Relaxed crystal structures

KLiBaZnF6 (F-43m), relaxed in r2SCAN:
{"group": "F-43m", "cell": {"a": 8.047}, "sites": [["K", "4a", 0, 0, 0], ["Li", "4c", 0.25, 0.25, 0.25], ["Ba", "4b", 0.5, 0.5, 0.5], ["Zn", "4d", 0.75, 0.75, 0.75], ["F", "24g", 0.4997, 0.25, 0.25]]}

K2LiGaF6 (Fm-3m), relaxed in r2SCAN:
{"group": "Fm-3m", "cell": {"a": 7.926}, "sites": [["K", "8c", 0.25, 0.25, 0.25], ["Li", "4a", 0, 0, 0], ["Ga", "4b", 0.5, 0.5, 0.5], ["F", "24e", 0.2604, 0, 0]]}

KLiBeF4 (P63), relaxed in r2SCAN:
{"group": "P6_3", "cell": {"a": 5.016, "c": 8.602}, "sites": [["K", "2a", 0, 0, 0], ["Li", "2b", "1/3", "2/3", 0.1949], ["Be", "2b", "1/3", "2/3", 0.8028], ["F", "2b", "1/3", "2/3", 0.9832], ["F", "6c", 0.0395, 0.6654, 0.7472]]}
